Relaxed structures: Sn(100) on MgAl2O4(001) (spinel structure)

The metal film is strained to fit the substrate, and the learned potential PET-MAD placed it. DFT then relaxed the substrate's upper half and the film's two nearest planes, with the rest of the film rigid.

The substrate's slab alone (32 Al, 16 Mg and 64 O atoms), relaxed in r2SCAN+rVV10:
112
Lattice="5.7061 5.7061 0 -11.4121 11.4121 0 0 0 29.5229" pbc="T T F"
O 0 2.95 5.5
O 0.004 5.427 5.536
O -5.706 8.656 5.5
O -0.007 8.838 5.535
O -5.702 11.133 5.536
O -0.004 11.315 5.502
O -5.713 14.544 5.535
O -5.71 17.021 5.502
Mg -1.418 1.421 5.718
Mg 1.419 1.432 5.716
O -2.769 3.023 5.719
O 2.767 3.025 5.738
O -2.94 5.535 5.719
O 2.936 5.534 5.738
Mg -7.124 7.127 5.718
Mg -4.287 7.138 5.716
O -8.475 8.73 5.719
O -2.939 8.731 5.738
O -8.646 11.241 5.719
O -2.77 11.241 5.738
Al -1.378 4.291 5.783
Al 1.39 4.299 5.802
Al -7.084 9.997 5.783
Al -4.316 10.005 5.802
Al -1.391 9.967 5.802
Al 1.378 9.973 5.784
Al -7.097 15.674 5.802
Al -4.329 15.679 5.784
Mg -0.001 7.133 6.464
Mg -5.707 12.839 6.464
O -4.114 4.265 7.608
O -1.593 4.294 7.608
O 1.6 4.295 7.634
O 4.105 4.264 7.634
O -9.82 9.971 7.608
O -7.299 10 7.608
O -4.106 10.001 7.634
O -1.601 9.97 7.634
Al -2.826 5.7 7.714
O -4.065 7.128 7.731
O 4.064 7.136 7.731
Al 2.826 8.565 7.715
Al -8.533 11.407 7.714
O -9.771 12.834 7.731
O -1.642 12.842 7.731
Al -2.88 14.271 7.715
Al 2.828 5.705 7.757
O -1.541 7.128 7.762
O 1.539 7.137 7.762
Al -2.83 8.56 7.757
Al -2.878 11.411 7.757
O -7.247 12.835 7.762
O -4.167 12.843 7.762
Al -8.536 14.266 7.757
Mg 0 4.28 8.686
Mg -5.706 9.986 8.686
Mg 0 9.986 8.686
Mg -5.706 15.692 8.686
Al -1.424 1.452 9.616
O -2.848 5.819 9.613
O 2.85 5.922 9.643
Al -4.28 7.108 9.617
Al -7.13 7.158 9.616
O -2.849 8.345 9.644
O 2.849 8.446 9.612
O -8.554 11.526 9.613
O -2.857 11.628 9.643
Al -9.986 12.814 9.617
O -8.555 14.051 9.644
O -2.857 14.152 9.612
O 0.015 0.173 9.741
O -0.015 2.679 9.74
O -5.691 5.879 9.741
Al -1.42 7.106 9.66
Al 1.422 7.16 9.658
O -5.721 8.385 9.74
Al -7.126 12.812 9.66
Al -4.284 12.866 9.658
O -0.014 5.872 9.767
O 0.015 8.394 9.767
O -5.72 11.578 9.767
O -5.691 14.1 9.767
Mg -2.852 4.28 10.908
Mg -8.559 9.986 10.908
O -1.254 1.345 11.636
O 1.255 1.511 11.635
Al -0.019 2.888 11.571
Al -0.008 5.656 11.59
O -6.96 7.051 11.636
O -4.451 7.217 11.635
Al -5.725 8.594 11.571
Al 0.015 8.608 11.591
Al -5.714 11.362 11.59
Al 0.02 11.376 11.572
Al -5.692 14.314 11.591
Al -5.686 17.082 11.572
Mg 2.849 2.861 11.658
Mg 2.861 5.698 11.657
O 1.258 7.046 11.654
O -1.254 7.22 11.655
Mg -2.857 8.567 11.658
Mg -2.846 11.404 11.657
O -4.449 12.752 11.654
O -6.96 12.926 11.655
O -1.147 4.276 11.838
O -6.853 9.982 11.838
O 1.148 9.991 11.84
O -4.558 15.697 11.84
O 1.33 4.278 11.869
O -4.377 9.984 11.869
O -1.328 9.99 11.871
O -7.034 15.696 11.871

The strained film alone (56 Sn atoms), relaxed in r2SCAN+rVV10:
56
Lattice="5.7061 5.7061 0 -11.4121 11.4121 0 0 0 29.5229" pbc="T T F"
Sn 1.904 2.417 14.076
Sn -0.793 3.994 14.074
Sn 1.904 5.678 14.076
Sn 4.913 6.439 14.074
Sn -3.802 6.493 14.076
Sn -0.793 7.254 14.074
Sn -6.499 8.07 14.074
Sn 1.904 8.938 14.076
Sn -3.802 9.753 14.076
Sn -0.793 10.515 14.074
Sn -9.508 10.569 14.076
Sn -6.499 11.33 14.074
Sn -3.802 13.014 14.076
Sn -6.499 14.591 14.074
Sn -0.928 1.15 16.981
Sn -0.928 4.411 16.981
Sn 2.056 5.26 16.983
Sn -3.65 6.075 16.983
Sn -0.928 7.672 16.981
Sn -6.634 8.487 16.981
Sn 2.056 8.521 16.983
Sn -3.65 9.336 16.983
Sn -9.356 10.151 16.983
Sn -0.928 10.932 16.981
Sn -6.634 11.747 16.981
Sn -3.65 12.597 16.983
Sn -9.356 13.412 16.983
Sn -6.634 15.008 16.981
Sn 1.986 2.591 19.965
Sn -0.867 3.814 19.965
Sn 1.986 5.852 19.965
Sn 4.839 6.26 19.965
Sn -3.72 6.667 19.965
Sn -0.867 7.075 19.965
Sn -6.573 7.89 19.965
Sn 1.986 9.113 19.965
Sn -3.72 9.928 19.965
Sn -0.867 10.335 19.965
Sn -9.426 10.743 19.965
Sn -6.573 11.151 19.965
Sn -3.72 13.188 19.965
Sn -6.573 14.411 19.965
Sn -0.867 1.369 22.899
Sn -0.867 4.629 22.899
Sn 1.986 5.037 22.899
Sn -3.72 5.852 22.899
Sn -0.867 7.89 22.899
Sn 1.986 8.298 22.899
Sn -6.573 8.705 22.899
Sn -3.72 9.113 22.899
Sn -9.426 9.928 22.899
Sn -0.867 11.151 22.899
Sn -6.573 11.966 22.899
Sn -3.72 12.373 22.899
Sn -9.426 13.189 22.899
Sn -6.573 15.226 22.899
